Relaxed point defects in MnFe3 (P4/mmm)

Each is one defect in a periodic cell, named by the atoms that it adds and removes. Nearby atoms may have rearranged, and its site needn't be the most stable one. Unless it was free, the lattice is the bulk crystal's, which may come from another functional.

One Mn vacancy (Fe72Mn23, net moment 3.2 μB), relaxed in r2SCAN:
95
Lattice="-8.6416 5.7611 0 8.6416 5.7611 0 5.7611 -2.8805 -11.7045" pbc="T T T"
Fe 4.396 -1.521 -10.235
Fe 1.443 1.439 -10.18
Fe 4.325 1.432 -10.177
Fe 7.198 1.432 -10.176
Fe 10.079 1.44 -10.182
Fe -1.517 4.239 -10.235
Fe 1.443 4.321 -10.182
Fe 4.325 4.329 -10.177
Fe 7.198 4.33 -10.174
Fe 10.078 4.322 -10.18
Fe 4.397 7.283 -10.236
Fe 7.126 7.281 -10.233
Fe 2.889 -0.011 -8.792
Fe 5.762 -0.028 -8.805
Fe -0.02 2.881 -8.806
Fe 2.882 2.881 -8.786
Fe 5.76 2.88 -8.779
Fe 8.641 2.88 -8.785
Fe 11.542 2.88 -8.807
Fe -0.008 5.75 -8.791
Fe 2.888 5.772 -8.793
Fe 5.76 5.789 -8.804
Fe 8.634 5.772 -8.79
Fe -2.881 2.881 -8.709
Fe 1.444 1.437 -7.373
Fe 4.323 1.434 -7.371
Fe 7.2 1.434 -7.37
Fe -4.326 4.326 -7.357
Fe -1.435 4.326 -7.355
Fe 1.442 4.326 -7.372
Fe 4.319 4.327 -7.371
Fe 7.197 4.325 -7.371
Fe 10.086 4.324 -7.373
Fe 1.442 7.197 -7.372
Fe 4.312 7.197 -7.357
Fe 7.204 7.198 -7.357
Mn 2.885 0.002 -5.861
Mn -2.883 2.88 -5.867
Mn 0.006 2.879 -5.872
Mn 2.885 2.88 -5.871
Mn 5.759 2.881 -5.87
Mn 8.639 2.882 -5.873
Mn -2.88 5.762 -5.861
Mn 0.002 5.763 -5.863
Mn 2.878 5.759 -5.859
Mn 5.754 5.76 -5.863
Mn 8.644 5.759 -5.868
Mn 2.876 8.642 -5.87
Fe -1.445 1.445 -4.326
Fe 1.449 1.446 -4.324
Fe 4.323 1.446 -4.31
Fe -4.321 4.315 -4.311
Fe -1.438 4.314 -4.318
Fe 1.442 4.313 -4.316
Fe 4.32 4.315 -4.31
Fe 7.193 4.316 -4.324
Fe 10.087 4.315 -4.324
Fe -1.441 7.208 -4.316
Fe 1.439 7.209 -4.316
Fe 4.317 7.207 -4.311
Fe 8.641 5.762 -2.958
Fe -2.868 2.867 -2.905
Fe 0.001 2.863 -2.913
Fe 2.869 2.867 -2.902
Fe 5.773 2.894 -2.902
Fe -5.771 5.761 -2.91
Fe -2.877 5.76 -2.917
Fe 0 5.761 -2.921
Fe 2.877 5.762 -2.917
Fe 5.771 5.762 -2.911
Fe -0.001 8.659 -2.912
Fe 2.868 8.655 -2.904
Fe -1.368 1.365 -1.454
Fe 1.368 1.364 -1.454
Fe -4.316 4.317 -1.506
Fe -1.435 4.313 -1.508
Fe 1.435 4.314 -1.507
Fe 4.315 4.318 -1.505
Fe 7.273 4.398 -1.454
Fe -4.316 7.204 -1.505
Fe -1.435 7.208 -1.508
Fe 1.435 7.209 -1.508
Fe 4.315 7.206 -1.506
Fe 1.367 10.158 -1.454
Mn -2.864 2.862 -0.012
Mn 0 2.912 -0.03
Mn 2.863 2.861 -0.012
Mn -5.719 5.76 -0.032
Mn -2.869 5.76 -0.016
Mn 0 5.761 -0.012
Mn 2.868 5.762 -0.016
Mn 5.719 5.762 -0.032
Mn 0 8.611 -0.03
Mn -2.863 8.661 -0.012
Mn 2.863 8.661 -0.012

One Fe vacancy (Fe71Mn24, net moment 3.1 μB), relaxed in r2SCAN:
95
Lattice="-8.6416 5.7611 0 8.6416 5.7611 0 5.7611 -2.8805 -11.7045" pbc="T T T"
Fe 4.337 -1.44 -10.157
Fe 1.435 1.447 -10.171
Fe 4.325 1.433 -10.173
Fe 7.202 1.42 -10.154
Fe 10.078 1.433 -10.17
Fe -1.439 4.32 -10.204
Fe 1.424 4.322 -10.156
Fe 4.314 4.321 -10.174
Fe 7.202 4.322 -10.171
Fe 10.089 4.32 -10.173
Fe 4.325 7.208 -10.171
Fe 7.202 7.221 -10.154
Fe 2.888 -0.001 -8.775
Fe 2.874 2.881 -8.776
Fe 5.763 2.872 -8.775
Fe 8.64 2.872 -8.773
Fe 11.53 2.881 -8.774
Fe 2.874 5.76 -8.774
Fe 5.763 5.769 -8.773
Fe 8.64 5.769 -8.773
Fe 5.814 -0.053 -8.727
Fe -2.828 2.934 -8.726
Fe -0.052 2.933 -8.726
Fe -0.053 5.708 -8.726
Fe 4.339 1.422 -7.371
Fe 1.423 1.459 -7.371
Fe 7.201 1.473 -7.35
Fe -4.357 4.321 -7.351
Fe 1.476 4.321 -7.351
Fe 4.327 4.321 -7.363
Fe 7.201 4.321 -7.354
Fe 10.076 4.321 -7.363
Fe 1.422 7.183 -7.371
Fe 4.339 7.22 -7.371
Fe 7.201 7.169 -7.35
Mn 2.875 0.005 -5.873
Mn -2.829 2.934 -5.906
Mn -0.052 2.935 -5.906
Mn 2.887 2.876 -5.873
Mn 5.761 2.877 -5.867
Mn 8.642 2.877 -5.868
Mn -2.829 5.707 -5.906
Mn -0.052 5.707 -5.906
Mn 2.886 5.766 -5.873
Mn 5.761 5.765 -5.867
Mn 8.642 5.765 -5.867
Mn 2.875 8.637 -5.873
Fe 4.335 1.423 -4.336
Fe -1.44 1.456 -4.326
Fe 1.426 1.457 -4.336
Fe -4.313 4.32 -4.33
Fe -1.44 4.321 -4.263
Fe 1.433 4.321 -4.33
Fe 4.322 4.321 -4.327
Fe 7.201 4.32 -4.326
Fe 10.081 4.32 -4.327
Fe -1.44 7.186 -4.327
Fe 1.426 7.184 -4.337
Fe 4.335 7.218 -4.337
Fe -2.886 2.877 -2.911
Fe 0.005 2.878 -2.911
Fe 2.884 2.879 -2.935
Fe 5.762 2.878 -2.93
Fe -5.763 5.763 -2.935
Fe -2.885 5.764 -2.91
Fe 0.005 5.765 -2.91
Fe 2.884 5.765 -2.934
Fe 5.761 5.764 -2.93
Fe 8.641 5.763 -2.93
Fe 0 8.638 -2.929
Fe 2.878 8.638 -2.934
Fe -1.443 1.437 -1.509
Fe 1.443 1.44 -1.516
Fe -4.33 4.318 -1.513
Fe -1.442 4.323 -1.501
Fe 1.451 4.324 -1.514
Fe 4.323 4.323 -1.517
Fe 7.2 4.318 -1.514
Fe -4.321 7.202 -1.515
Fe -1.438 7.205 -1.504
Fe 1.443 7.202 -1.511
Fe 4.316 7.201 -1.51
Fe 1.44 10.079 -1.518
Mn -2.882 2.88 -0.01
Mn 0.003 2.88 -0.022
Mn 2.883 2.881 -0.023
Mn -5.761 5.76 -0.023
Mn -2.887 5.762 -0.011
Mn 0.004 5.761 -0.008
Mn 2.881 5.76 -0.009
Mn 5.762 5.76 -0.011
Mn 8.642 5.759 -0.023
Mn -2.884 8.643 -0.012
Mn 0.002 8.644 -0.009
Mn 2.879 8.643 -0.009
